Relaxed structures from a DFT study of an adatom of Ag on free-standing monolayer 2H-WS2

They can include metastable forms and reference structures, such as a clean host or a free molecule. Learned potentials proposed many of the starting structures, and made any amorphous part.

A slab (AgS72W36, charge -1), relaxed in r2SCAN+rVV10:
109
Lattice="19.0199 0 0 -9.5099 16.4717 0 0 0 19" pbc="T T F"
S 0 1.817 6.887
S 3.172 1.823 6.872
S 6.341 1.83 6.868
S 9.51 1.83 6.865
S 12.68 1.83 6.868
S 15.849 1.823 6.872
S -1.582 4.567 6.877
S 1.583 4.567 6.877
S 4.753 4.576 6.868
S 7.925 4.575 6.865
S 11.095 4.575 6.865
S 14.267 4.576 6.868
S -3.169 7.321 6.873
S 0 7.32 6.874
S 3.17 7.321 6.873
S 6.339 7.322 6.868
S 9.51 7.32 6.869
S 12.682 7.322 6.868
S -4.761 10.072 6.877
S -1.585 10.066 6.874
S 1.586 10.066 6.874
S 4.762 10.072 6.877
S 7.932 10.068 6.872
S 11.089 10.068 6.872
S -6.351 12.818 6.887
S -3.178 12.813 6.877
S 0 12.81 6.873
S 3.179 12.813 6.877
S 6.352 12.818 6.887
S 9.51 12.832 6.877
S -7.943 15.546 6.875
S 7.943 15.546 6.875
S -4.76 15.561 6.872
S -1.585 15.554 6.868
S 1.586 15.554 6.868
S 4.761 15.561 6.872
W 6.344 0.001 8.43
W 9.51 0 8.43
W 12.677 0.001 8.43
W 1.591 2.735 8.441
W 4.758 2.747 8.43
W 7.927 2.746 8.428
W 11.094 2.746 8.428
W 14.262 2.747 8.43
W 17.43 2.735 8.441
W -3.169 5.489 8.434
W 0 5.489 8.438
W 3.17 5.489 8.434
W 6.341 5.49 8.43
W 9.51 5.489 8.428
W 12.68 5.49 8.43
W -4.756 8.236 8.435
W -1.584 8.236 8.436
W 1.585 8.236 8.436
W 4.756 8.236 8.434
W 7.925 8.232 8.431
W 11.096 8.232 8.431
W -3.171 10.981 8.438
W 0 10.981 8.436
W 3.172 10.982 8.438
W 6.352 10.981 8.441
W 9.511 10.996 8.427
W 12.669 10.981 8.441
W -4.76 13.736 8.441
W -1.586 13.727 8.434
W 1.587 13.727 8.434
W 4.761 13.736 8.441
W -6.353 16.463 8.426
W 6.354 16.463 8.426
W 7.939 13.735 8.464
W 11.081 13.735 8.464
W 9.51 16.455 8.463
S 0.001 1.834 10.015
S 3.179 1.824 10
S 6.343 1.832 9.99
S 9.51 1.833 9.993
S 12.677 1.832 9.99
S 15.842 1.824 10
S -1.586 4.571 9.998
S 1.587 4.571 9.998
S 4.757 4.575 9.996
S 7.928 4.574 9.993
S 11.093 4.574 9.993
S 14.264 4.575 9.996
S -3.171 7.32 9.997
S 0 7.321 10
S 3.172 7.32 9.996
S 6.342 7.319 9.996
S 9.51 7.317 9.991
S 12.679 7.319 9.996
S -4.759 10.066 9.998
S -1.584 10.065 10
S 1.585 10.066 10
S 4.76 10.066 9.998
S 7.935 10.061 10.001
S 11.086 10.061 10.001
S -6.335 12.809 10.015
S -3.172 12.815 9.998
S 0 12.813 9.996
S 3.173 12.815 9.998
S 6.336 12.809 10.016
S 9.51 12.829 10.049
S -7.94 15.548 10.048
S 7.941 15.548 10.048
S -4.755 15.567 10
S -1.584 15.558 9.996
S 1.585 15.558 9.996
S 4.756 15.567 10
Ag 9.508 14.652 12.135

A slab (AgS72W36, charge -1), relaxed in r2SCAN+rVV10:
109
Lattice="19.0199 0 0 -9.5099 16.4717 0 0 0 19" pbc="T T F"
S 7.937 15.563 6.849
S -0.001 1.816 6.853
S 3.164 1.826 6.871
S 6.338 1.832 6.86
S 9.51 1.83 6.86
S 12.681 1.833 6.86
S 15.855 1.825 6.871
S -1.586 4.563 6.868
S 1.585 4.563 6.867
S 4.756 4.572 6.86
S 7.925 4.575 6.86
S 11.094 4.575 6.86
S 14.263 4.572 6.86
S -3.17 7.317 6.861
S -0.001 7.314 6.861
S 3.169 7.317 6.86
S 6.34 7.32 6.859
S 9.51 7.32 6.859
S 12.68 7.32 6.86
S -4.758 10.067 6.861
S -1.586 10.065 6.86
S 1.585 10.065 6.859
S 4.757 10.067 6.86
S 7.928 10.065 6.859
S 11.092 10.065 6.859
S -6.351 12.816 6.867
S -3.175 12.813 6.861
S 0 12.812 6.86
S 3.174 12.814 6.861
S 6.35 12.816 6.866
S 9.509 12.818 6.87
S -7.938 15.562 6.852
S -4.765 15.562 6.867
S -1.588 15.557 6.861
S 1.588 15.558 6.861
S 4.764 15.563 6.867
W 6.34 0.005 8.425
W 12.679 0.005 8.424
W -1.568 2.73 8.432
W 1.567 2.73 8.431
W 4.761 2.748 8.422
W 7.923 2.745 8.422
W 11.095 2.745 8.423
W 14.259 2.748 8.423
W 0 5.483 8.426
W 3.175 5.487 8.424
W 6.339 5.489 8.422
W 9.51 5.49 8.422
W 12.68 5.489 8.423
W 15.845 5.487 8.425
W -4.754 8.236 8.422
W -1.586 8.234 8.422
W 1.585 8.234 8.422
W 4.753 8.236 8.421
W 7.925 8.236 8.421
W 11.094 8.236 8.422
W -3.172 10.981 8.422
W 0 10.98 8.421
W 3.171 10.981 8.421
W 6.345 10.977 8.423
W 9.51 10.973 8.422
W 12.675 10.978 8.425
W -7.929 13.748 8.431
W -4.761 13.729 8.425
W -1.587 13.727 8.422
W 1.586 13.727 8.422
W 4.761 13.729 8.424
W 7.927 13.751 8.43
W -6.362 16.463 8.43
W 0 16.469 8.423
W 6.362 16.461 8.43
W 9.509 16.47 8.435
S -0.001 1.815 10.029
S 3.17 1.829 9.996
S 6.34 1.834 9.988
S 9.509 1.83 9.986
S 12.679 1.834 9.988
S 15.85 1.828 9.997
S -1.586 4.573 9.99
S 1.585 4.573 9.989
S 4.758 4.573 9.987
S 7.925 4.575 9.984
S 11.093 4.575 9.985
S 14.261 4.573 9.989
S -3.17 7.319 9.985
S 0 7.317 9.985
S 3.169 7.319 9.985
S 6.34 7.32 9.985
S 9.509 7.319 9.984
S 12.679 7.32 9.986
S -4.756 10.066 9.985
S -1.585 10.066 9.984
S 1.585 10.065 9.983
S 4.755 10.066 9.984
S 7.928 10.063 9.987
S 11.091 10.063 9.988
S -6.342 12.811 9.989
S -3.173 12.812 9.985
S 0 12.811 9.983
S 3.173 12.812 9.984
S 6.341 12.811 9.988
S 9.509 12.812 9.996
S -7.938 15.562 10.028
S -4.757 15.557 9.989
S -1.586 15.556 9.985
S 1.586 15.556 9.985
S 4.756 15.557 9.989
S 7.937 15.563 10.029
Ag 9.478 16.432 12.151

A slab (AgS72W36, charge -1, net moment 2 μB), relaxed in r2SCAN+rVV10:
109
Lattice="19.0199 0 0 -9.5099 16.4717 0 0 0 19" pbc="T T F"
S 0.002 1.828 6.885
S 3.173 1.829 6.88
S 6.343 1.83 6.879
S 9.512 1.83 6.878
S 12.681 1.83 6.879
S 15.852 1.83 6.88
S -1.583 4.572 6.883
S 1.587 4.573 6.883
S 4.756 4.576 6.879
S 7.927 4.575 6.878
S 11.098 4.576 6.878
S 14.267 4.576 6.879
S -3.167 7.321 6.881
S 0.002 7.321 6.882
S 3.172 7.32 6.881
S 6.342 7.321 6.879
S 9.512 7.321 6.879
S 12.683 7.32 6.879
S -4.755 10.068 6.883
S -1.583 10.066 6.882
S 1.588 10.066 6.882
S 4.758 10.068 6.883
S 7.927 10.064 6.88
S 11.097 10.065 6.88
S -6.34 12.812 6.885
S -3.169 12.812 6.883
S 0.002 12.811 6.881
S 3.174 12.811 6.883
S 6.345 12.812 6.885
S 9.512 12.814 6.884
S -7.924 15.556 6.884
S -4.753 15.558 6.88
S -1.583 15.555 6.879
S 1.587 15.556 6.879
S 4.756 15.558 6.88
S 7.929 15.555 6.884
W 0.002 -0.002 8.447
W 3.175 0.002 8.438
W 6.344 0 8.44
W 9.512 0 8.439
W 12.68 0 8.44
W 15.849 0.002 8.438
W -1.584 2.743 8.443
W 1.589 2.743 8.443
W 4.759 2.747 8.44
W 7.928 2.746 8.438
W 11.097 2.746 8.438
W 14.266 2.746 8.44
W -3.168 5.49 8.441
W 0.002 5.49 8.442
W 3.173 5.49 8.441
W 6.342 5.49 8.439
W 9.512 5.49 8.438
W 12.682 5.49 8.439
W -4.753 8.236 8.441
W -1.583 8.236 8.441
W 1.587 8.236 8.441
W 4.758 8.235 8.441
W 7.927 8.234 8.44
W 11.098 8.234 8.439
W -6.34 10.981 8.443
W -3.168 10.981 8.442
W 0.002 10.981 8.441
W 3.173 10.981 8.442
W 6.344 10.981 8.443
W 9.512 10.977 8.438
W -7.924 13.727 8.447
W -4.754 13.729 8.443
W -1.583 13.727 8.441
W 1.587 13.727 8.441
W 4.758 13.728 8.443
W 7.928 13.727 8.447
S 0.002 1.832 10.007
S 3.176 1.831 10.002
S 6.345 1.831 9.999
S 9.512 1.831 9.999
S 12.68 1.83 9.999
S 15.849 1.831 10.002
S -1.584 4.574 10.001
S 1.589 4.575 10.001
S 4.758 4.576 10
S 7.928 4.574 9.999
S 11.097 4.575 9.999
S 14.266 4.576 10
S -3.167 7.321 10.001
S 0.002 7.321 10.002
S 3.172 7.32 10.001
S 6.343 7.319 10
S 9.512 7.319 9.999
S 12.682 7.319 10
S -4.754 10.066 10.001
S -1.583 10.065 10.002
S 1.588 10.066 10.002
S 4.757 10.066 10.001
S 7.928 10.061 10.002
S 11.097 10.062 10.002
S -6.336 12.81 10.007
S -3.167 12.812 10.001
S 0.002 12.812 10.001
S 3.172 12.811 10.001
S 6.341 12.81 10.007
S 9.511 12.814 10.01
S -7.924 15.556 10.01
S -4.75 15.56 10.002
S -1.582 15.557 10
S 1.587 15.557 10
S 4.754 15.56 10.002
S 7.929 15.554 10.01
Ag 9.506 14.644 12.122

A slab (AgS72W36, charge -1), relaxed in HSE06:
109
Lattice="18.9535 0 0 -9.4768 16.4142 0 0 0 19" pbc="T T F"
S 0 1.809 6.821
S 3.161 1.816 6.807
S 6.319 1.825 6.804
S 9.477 1.824 6.802
S 12.635 1.824 6.805
S 15.793 1.816 6.808
S -1.578 4.551 6.811
S 1.578 4.55 6.811
S 4.737 4.559 6.804
S 7.898 4.559 6.802
S 11.056 4.559 6.802
S 14.217 4.559 6.804
S -3.159 7.295 6.807
S 0 7.294 6.807
S 3.159 7.295 6.807
S 6.318 7.296 6.804
S 9.477 7.294 6.804
S 12.636 7.296 6.803
S -4.745 10.037 6.81
S -1.58 10.032 6.807
S 1.581 10.032 6.807
S 4.745 10.037 6.811
S 7.905 10.033 6.807
S 11.049 10.034 6.806
S -6.33 12.774 6.82
S -3.167 12.77 6.811
S 0 12.767 6.807
S 3.167 12.77 6.811
S 6.331 12.774 6.821
S 9.477 12.789 6.811
S -7.917 15.491 6.81
S -4.744 15.508 6.807
S -1.58 15.501 6.804
S 1.581 15.501 6.804
S 4.745 15.508 6.807
S 7.917 15.491 6.81
W 6.32 0.002 8.362
W 9.477 0 8.362
W 12.633 0.002 8.362
W 1.585 2.726 8.37
W 4.741 2.737 8.362
W 7.899 2.737 8.361
W 11.055 2.736 8.361
W 14.213 2.737 8.362
W 17.368 2.726 8.37
W -3.159 5.47 8.364
W 0 5.469 8.367
W 3.159 5.47 8.364
W 6.318 5.471 8.362
W 9.477 5.47 8.361
W 12.635 5.471 8.362
W -4.739 8.208 8.364
W -1.579 8.207 8.364
W 1.58 8.207 8.364
W 4.74 8.208 8.364
W 7.898 8.204 8.362
W 11.056 8.204 8.361
W -3.16 10.944 8.366
W 0 10.943 8.364
W 3.161 10.944 8.367
W 6.329 10.943 8.37
W 12.625 10.943 8.369
W 9.477 10.96 8.357
W -4.744 13.688 8.369
W -1.581 13.679 8.364
W 1.581 13.679 8.364
W 4.744 13.688 8.37
W 7.911 13.687 8.395
W 11.042 13.687 8.395
W -6.332 16.406 8.357
W 6.333 16.405 8.358
W 9.477 16.398 8.395
S 0 1.83 9.939
S 3.167 1.817 9.926
S 6.32 1.825 9.918
S 9.477 1.825 9.92
S 12.633 1.825 9.918
S 15.787 1.817 9.926
S -1.581 4.556 9.922
S 1.581 4.555 9.922
S 4.739 4.559 9.922
S 7.899 4.559 9.92
S 11.055 4.559 9.92
S 14.214 4.559 9.922
S -3.16 7.295 9.921
S 0 7.295 9.923
S 3.16 7.295 9.921
S 6.319 7.295 9.922
S 9.477 7.293 9.917
S 12.635 7.295 9.921
S -4.743 10.032 9.922
S -1.579 10.031 9.923
S 1.579 10.031 9.923
S 4.743 10.032 9.922
S 7.908 10.028 9.926
S 11.047 10.028 9.925
S -6.312 12.763 9.938
S -3.162 12.77 9.922
S 0 12.768 9.921
S 3.162 12.77 9.923
S 6.313 12.763 9.939
S -4.741 15.512 9.925
S -1.58 15.503 9.922
S 1.58 15.503 9.922
S 4.741 15.512 9.926
S 9.477 12.788 9.975
S -7.915 15.492 9.974
S 7.916 15.492 9.975
Ag 9.478 14.596 12.198

A slab (AgS72W36, charge -1), relaxed in HSE06:
109
Lattice="18.9535 0 0 -9.4768 16.4142 0 0 0 19" pbc="T T F"
S -0.001 1.809 6.777
S 3.153 1.82 6.791
S 6.316 1.826 6.78
S 9.477 1.824 6.779
S 12.638 1.827 6.78
S 15.801 1.82 6.792
S -1.579 4.546 6.791
S 1.579 4.546 6.79
S 4.739 4.557 6.781
S 7.897 4.56 6.779
S 11.057 4.56 6.779
S 14.215 4.557 6.781
S -3.158 7.292 6.783
S 0 7.289 6.784
S 3.158 7.292 6.782
S 6.317 7.296 6.779
S 9.477 7.296 6.779
S 12.637 7.296 6.78
S -4.741 10.033 6.783
S -1.58 10.03 6.782
S 1.58 10.03 6.781
S 4.742 10.033 6.782
S 7.901 10.031 6.78
S 11.054 10.032 6.781
S -6.329 12.773 6.789
S -3.164 12.769 6.782
S 0 12.767 6.781
S 3.164 12.77 6.781
S 6.33 12.773 6.788
S 9.476 12.775 6.791
S -7.911 15.509 6.774
S -4.75 15.509 6.788
S -1.583 15.504 6.781
S 1.583 15.504 6.781
S 4.75 15.51 6.787
S 7.911 15.51 6.772
W 6.317 0.005 8.34
W 9.477 -0.001 8.337
W 12.636 0.006 8.34
W -1.566 2.72 8.35
W 1.566 2.72 8.349
W 4.743 2.738 8.338
W 7.897 2.736 8.337
W 11.056 2.736 8.337
W 14.211 2.738 8.339
W 0 5.465 8.344
W 3.162 5.468 8.342
W 6.318 5.471 8.338
W 9.477 5.472 8.336
W 12.636 5.471 8.338
W 15.791 5.468 8.342
W -4.738 8.208 8.339
W -1.579 8.205 8.34
W 1.58 8.205 8.34
W 4.738 8.208 8.338
W 7.898 8.207 8.337
W 11.056 8.208 8.338
W -3.16 10.944 8.339
W 0 10.943 8.338
W 3.161 10.944 8.338
W 6.323 10.941 8.34
W 9.477 10.938 8.338
W 12.631 10.942 8.341
W -7.903 13.7 8.349
W -4.743 13.682 8.342
W -1.581 13.68 8.338
W 1.581 13.68 8.338
W 4.744 13.682 8.341
W 7.902 13.703 8.348
W -6.34 16.409 8.347
W 6.341 16.407 8.347
W 9.475 16.412 8.355
S 0 1.804 9.942
S 3.161 1.824 9.909
S 6.319 1.828 9.898
S 9.477 1.825 9.896
S 12.635 1.828 9.898
S 15.793 1.823 9.91
S -1.579 4.556 9.903
S 1.58 4.556 9.902
S 4.742 4.558 9.899
S 7.898 4.56 9.894
S 11.055 4.56 9.895
S 14.211 4.557 9.9
S -3.159 7.294 9.898
S 0 7.293 9.898
S 3.159 7.294 9.897
S 6.319 7.295 9.896
S 9.477 7.294 9.895
S 12.635 7.295 9.897
S -4.74 10.032 9.897
S -1.579 10.031 9.896
S 1.58 10.031 9.896
S 4.74 10.032 9.896
S 7.901 10.029 9.898
S 11.052 10.029 9.899
S -6.32 12.769 9.901
S -3.161 12.769 9.897
S 0 12.767 9.895
S 3.162 12.769 9.896
S 6.32 12.769 9.9
S 9.476 12.767 9.91
S -7.915 15.511 9.943
S -4.741 15.504 9.9
S -1.58 15.503 9.896
S 1.581 15.503 9.896
S 4.741 15.504 9.9
S 7.915 15.512 9.944
Ag 9.442 16.353 12.229

A slab (AgS72W36, charge -2, net moment 1 μB), relaxed in r2SCAN+rVV10:
109
Lattice="19.0199 0 0 -9.5099 16.4717 0 0 0 19" pbc="T T F"
S -0.015 1.817 6.848
S 3.165 1.83 6.842
S 6.342 1.826 6.836
S 9.513 1.825 6.837
S 12.69 1.83 6.842
S 15.869 1.817 6.848
S 1.588 4.564 6.842
S 4.756 4.572 6.837
S 7.928 4.571 6.834
S 11.099 4.572 6.837
S 14.267 4.565 6.842
S -3.165 7.308 6.846
S 0 7.308 6.846
S 3.171 7.316 6.837
S 6.343 7.318 6.834
S 9.512 7.318 6.833
S 12.685 7.316 6.837
S -4.753 10.063 6.842
S -1.582 10.06 6.843
S 1.588 10.063 6.842
S 4.756 10.065 6.837
S 7.928 10.062 6.837
S 11.099 10.065 6.837
S -6.345 12.814 6.845
S -3.169 12.809 6.842
S 0.003 12.809 6.842
S 3.18 12.813 6.846
S 6.35 12.813 6.843
S 9.505 12.812 6.843
S -4.763 15.556 6.846
S -1.582 15.552 6.842
S 1.597 15.556 6.847
S 7.927 15.572 6.848
S -1.582 4.556 6.858
S -7.935 15.561 6.857
S 4.77 15.561 6.857
W 3.166 0.007 8.408
W 6.341 -0.002 8.4
W 9.514 -0.001 8.4
W 12.689 0.006 8.409
W 15.866 0.004 8.433
W 19.008 0.004 8.433
W 1.574 2.735 8.397
W 4.76 2.742 8.397
W 7.927 2.742 8.396
W 11.095 2.741 8.397
W 14.281 2.735 8.397
W 17.437 2.724 8.433
W 0.009 5.477 8.408
W 3.174 5.489 8.397
W 6.344 5.488 8.394
W 9.511 5.488 8.394
W 12.681 5.488 8.397
W 15.847 5.478 8.408
W -4.752 8.23 8.4
W -1.583 8.229 8.404
W 1.587 8.23 8.4
W 4.758 8.232 8.396
W 7.927 8.231 8.394
W 11.097 8.232 8.396
W -6.339 10.979 8.4
W -3.167 10.978 8.402
W 0.002 10.978 8.402
W 3.175 10.979 8.4
W 6.342 10.976 8.397
W 9.512 10.975 8.397
W -4.755 13.723 8.404
W -1.582 13.722 8.401
W 1.59 13.723 8.404
W 4.768 13.724 8.409
W 7.928 13.739 8.397
W 11.087 13.724 8.408
S -0.01 1.82 10.011
S 3.172 1.836 9.966
S 6.343 1.829 9.959
S 9.511 1.829 9.959
S 12.683 1.836 9.966
S 15.865 1.82 10.011
S -1.582 4.575 9.98
S 1.596 4.567 9.966
S 4.759 4.574 9.954
S 7.928 4.573 9.955
S 11.095 4.574 9.954
S 14.259 4.567 9.966
S -3.169 7.314 9.962
S 0.003 7.314 9.962
S 3.174 7.316 9.959
S 6.345 7.317 9.955
S 9.51 7.316 9.955
S 12.681 7.316 9.959
S -4.755 10.062 9.959
S -1.582 10.062 9.962
S 1.589 10.062 9.959
S 4.758 10.061 9.959
S 7.928 10.058 9.955
S 11.096 10.062 9.959
S -6.341 12.807 9.962
S -3.167 12.808 9.962
S 0.002 12.808 9.963
S 3.177 12.807 9.962
S 6.352 12.804 9.965
S 9.503 12.804 9.965
S -7.918 15.552 9.981
S -4.756 15.557 9.961
S -1.582 15.554 9.959
S 1.59 15.557 9.961
S 4.753 15.552 9.981
S 7.927 15.567 10.012
Ag 17.423 0.918 12.167

A slab (AgS72W36, charge -2, net moment 3 μB), relaxed in r2SCAN+rVV10:
109
Lattice="19.0199 0 0 -9.5099 16.4717 0 0 0 19" pbc="T T F"
S -0.004 1.833 6.873
S 3.166 1.834 6.869
S 6.336 1.832 6.867
S 9.506 1.832 6.867
S 12.676 1.834 6.869
S 15.847 1.833 6.873
S -1.589 4.577 6.872
S 1.582 4.578 6.869
S 4.751 4.578 6.867
S 7.921 4.578 6.866
S 11.091 4.578 6.867
S 14.26 4.578 6.869
S -3.173 7.322 6.87
S -0.004 7.322 6.87
S 3.166 7.324 6.867
S 6.336 7.324 6.866
S 9.506 7.324 6.866
S 12.677 7.324 6.867
S -4.759 10.069 6.868
S -1.589 10.068 6.868
S 1.581 10.069 6.868
S 4.751 10.069 6.867
S 7.921 10.069 6.867
S 11.092 10.069 6.867
S -6.345 12.815 6.87
S -3.174 12.814 6.868
S -0.003 12.814 6.868
S 3.168 12.815 6.87
S 6.337 12.814 6.869
S 9.506 12.814 6.869
S -7.93 15.56 6.872
S -4.76 15.56 6.87
S -1.589 15.559 6.868
S 1.583 15.56 6.87
S 4.753 15.56 6.872
S 7.921 15.56 6.873
W -0.003 0.002 8.432
W 3.165 0.004 8.429
W 6.337 0.003 8.425
W 9.506 0.003 8.425
W 12.677 0.004 8.428
W 15.846 0.002 8.431
W -1.589 2.749 8.431
W 4.753 2.749 8.425
W 7.921 2.748 8.424
W 11.089 2.749 8.425
W 1.585 2.75 8.426
W 14.257 2.75 8.426
W -0.003 5.492 8.428
W 3.168 5.494 8.425
W 6.337 5.493 8.423
W 9.506 5.493 8.423
W 12.675 5.494 8.425
W 15.846 5.492 8.428
W -1.589 8.238 8.426
W 1.582 8.239 8.425
W 4.751 8.238 8.424
W 7.921 8.238 8.423
W 11.091 8.238 8.424
W 14.261 8.239 8.425
W -3.174 10.984 8.425
W -0.004 10.984 8.425
W 3.166 10.983 8.425
W 6.336 10.982 8.425
W 9.506 10.982 8.425
W 12.676 10.983 8.425
W -4.759 13.729 8.426
W -1.589 13.729 8.425
W 1.581 13.729 8.426
W 4.753 13.73 8.428
W 7.921 13.724 8.426
W 11.09 13.73 8.429
S -0.006 1.832 9.99
S 3.17 1.835 9.985
S 6.338 1.833 9.982
S 9.505 1.833 9.982
S 12.672 1.835 9.985
S 15.848 1.832 9.99
S -1.589 4.58 9.99
S 1.585 4.581 9.985
S 4.753 4.579 9.982
S 7.921 4.579 9.981
S 11.089 4.579 9.982
S 14.258 4.581 9.985
S -3.174 7.324 9.983
S -0.003 7.324 9.983
S 3.167 7.324 9.982
S 6.337 7.323 9.981
S 9.506 7.323 9.981
S 12.675 7.324 9.982
S -4.759 10.069 9.983
S -1.589 10.069 9.983
S 1.581 10.069 9.983
S 4.751 10.067 9.982
S 7.921 10.067 9.982
S 11.091 10.067 9.982
S -6.344 12.813 9.984
S -3.173 12.814 9.983
S -0.004 12.814 9.983
S 3.166 12.813 9.983
S 6.336 12.81 9.985
S 9.507 12.81 9.985
S -7.927 15.558 9.99
S -4.758 15.56 9.984
S -1.589 15.559 9.983
S 1.581 15.56 9.983
S 4.75 15.558 9.989
S 7.921 15.562 9.99
Ag 17.429 0.918 12.134

A slab (AgS72W36, charge +1), relaxed in HSE06:
109
Lattice="18.9535 0 0 -9.4768 16.4142 0 0 0 19" pbc="T T F"
S 0 1.83 6.953
S 3.164 1.823 6.959
S 6.32 1.825 6.958
S 9.477 1.825 6.957
S 12.634 1.825 6.958
S 15.79 1.823 6.959
S -1.581 4.56 6.955
S 1.581 4.56 6.955
S 4.74 4.559 6.956
S 7.898 4.559 6.957
S 11.055 4.559 6.957
S 14.213 4.559 6.956
S -3.16 7.295 6.954
S 0 7.295 6.954
S 3.16 7.295 6.954
S 6.319 7.293 6.956
S 9.477 7.293 6.958
S 12.635 7.293 6.956
S -4.739 10.029 6.955
S -1.579 10.031 6.954
S 1.58 10.031 6.953
S 4.739 10.029 6.955
S 7.9 10.027 6.959
S 11.054 10.027 6.959
S -6.312 12.763 6.953
S -3.157 12.768 6.955
S 0 12.767 6.954
S 3.158 12.768 6.955
S 6.313 12.763 6.953
S 9.477 12.756 6.959
S -7.888 15.508 6.959
S -4.736 15.507 6.959
S -1.578 15.504 6.956
S 1.579 15.504 6.956
S 4.736 15.507 6.959
S 7.888 15.508 6.959
W 0 0.007 8.506
W 3.17 0.006 8.523
W 6.322 0.001 8.517
W 9.477 0.001 8.515
W 12.632 0.001 8.517
W 15.783 0.006 8.523
W -1.581 2.737 8.515
W 1.581 2.737 8.515
W 4.742 2.738 8.517
W 7.898 2.736 8.517
W 11.055 2.736 8.517
W 14.212 2.738 8.517
W -3.16 5.472 8.514
W 0 5.472 8.513
W 3.16 5.472 8.514
W 6.319 5.471 8.515
W 9.477 5.47 8.517
W 12.635 5.471 8.515
W -4.738 8.205 8.514
W -1.579 8.207 8.512
W 1.58 8.207 8.512
W 4.739 8.206 8.514
W 7.897 8.203 8.517
W 11.057 8.203 8.517
W -6.317 10.941 8.515
W -3.158 10.942 8.513
W 0 10.943 8.512
W 3.158 10.942 8.513
W 6.317 10.941 8.515
W 9.477 10.93 8.523
W -7.891 13.675 8.506
W -4.736 13.679 8.515
W -1.578 13.679 8.514
W 1.579 13.679 8.514
W 4.737 13.679 8.515
W 7.891 13.675 8.506
S 0 1.829 10.07
S 3.163 1.834 10.076
S 6.321 1.826 10.076
S 9.477 1.824 10.075
S 12.632 1.826 10.076
S 15.791 1.834 10.076
S -1.58 4.563 10.072
S 1.58 4.563 10.072
S 4.74 4.563 10.074
S 7.898 4.559 10.075
S 11.056 4.559 10.075
S 14.214 4.563 10.074
S -3.158 7.296 10.072
S 0 7.296 10.071
S 3.158 7.296 10.072
S 6.316 7.293 10.074
S 9.477 7.291 10.076
S 12.638 7.293 10.074
S -4.735 10.029 10.072
S -1.579 10.03 10.071
S 1.579 10.03 10.071
S 4.736 10.029 10.072
S 7.891 10.022 10.076
S 11.063 10.022 10.076
S -6.313 12.764 10.07
S -3.155 12.765 10.072
S 0 12.765 10.072
S 3.156 12.765 10.072
S 6.313 12.764 10.07
S 9.477 12.772 10.065
S -7.902 15.499 10.065
S -4.727 15.501 10.076
S -1.576 15.501 10.074
S 1.576 15.501 10.074
S 4.728 15.501 10.076
S 7.902 15.499 10.065
Ag 9.48 14.587 12.047

A slab (AgS72W36, net moment 1 μB), relaxed in HSE06:
109
Lattice="18.9535 0 0 -9.4768 16.4142 0 0 0 19" pbc="T T F"
S 0 1.82 6.8
S 3.16 1.822 6.794
S 6.318 1.824 6.792
S 9.477 1.823 6.79
S 12.636 1.824 6.792
S 15.795 1.822 6.794
S -1.579 4.556 6.795
S 1.579 4.556 6.795
S 4.738 4.559 6.792
S 7.898 4.559 6.79
S 11.057 4.559 6.79
S 14.216 4.559 6.792
S -3.159 7.295 6.793
S 0 7.294 6.793
S 3.159 7.295 6.793
S 6.318 7.295 6.792
S 9.477 7.295 6.792
S 12.636 7.295 6.792
S -4.74 10.032 6.795
S -1.58 10.031 6.793
S 1.581 10.031 6.793
S 4.741 10.032 6.795
S 7.899 10.031 6.795
S 11.055 10.031 6.795
S -6.321 12.768 6.8
S -3.161 12.767 6.795
S 0 12.766 6.793
S 3.162 12.767 6.795
S 6.322 12.768 6.8
S 9.477 12.771 6.8
S -7.901 15.5 6.8
S -4.739 15.503 6.794
S -1.579 15.502 6.792
S 1.58 15.502 6.792
S 4.74 15.503 6.794
S 7.901 15.5 6.8
W 9.477 0 8.349
W 7.898 2.736 8.349
W 11.056 2.736 8.349
W 6.318 5.471 8.349
W 9.477 5.47 8.349
W 12.636 5.471 8.349
W 3.16 0 8.351
W 6.32 0.001 8.351
W 12.635 0.001 8.351
W 15.794 0 8.351
W 1.582 2.734 8.355
W 4.74 2.736 8.351
W 14.214 2.736 8.351
W 17.373 2.734 8.355
W -3.159 5.471 8.351
W 0 5.471 8.352
W 3.16 5.471 8.351
W -4.738 8.207 8.351
W -1.579 8.207 8.351
W 1.58 8.207 8.351
W 4.739 8.207 8.351
W 7.898 8.205 8.351
W 11.057 8.205 8.351
W -3.159 10.943 8.352
W 0 10.943 8.351
W 3.16 10.943 8.352
W 6.321 10.942 8.355
W 9.477 10.942 8.351
W 12.634 10.942 8.355
W -7.899 13.68 8.363
W -4.739 13.681 8.355
W -1.579 13.679 8.351
W 1.58 13.679 8.351
W 4.739 13.681 8.355
W 7.9 13.679 8.363
W -9.476 16.411 8.363
S 0 1.828 9.917
S 3.163 1.825 9.912
S 6.32 1.825 9.908
S 9.477 1.824 9.907
S 12.634 1.825 9.908
S 15.791 1.825 9.912
S -1.58 4.56 9.91
S 1.581 4.56 9.91
S 4.74 4.56 9.909
S 7.898 4.559 9.907
S 11.056 4.559 9.907
S 14.214 4.56 9.909
S -3.159 7.295 9.909
S 0 7.295 9.909
S 3.159 7.295 9.909
S 6.318 7.294 9.909
S 9.477 7.293 9.908
S 12.636 7.294 9.909
S -4.738 10.029 9.91
S -1.579 10.03 9.909
S 1.58 10.03 9.909
S 4.739 10.029 9.91
S 7.899 10.026 9.912
S 11.056 10.026 9.912
S -6.314 12.764 9.917
S -3.157 12.767 9.91
S 0 12.766 9.909
S 3.158 12.767 9.91
S 6.314 12.764 9.917
S 9.477 12.771 9.925
S -7.901 15.5 9.925
S -4.735 15.505 9.912
S -1.578 15.503 9.909
S 1.579 15.503 9.909
S 4.736 15.505 9.912
S 7.902 15.5 9.925
Ag 9.477 14.587 12.21
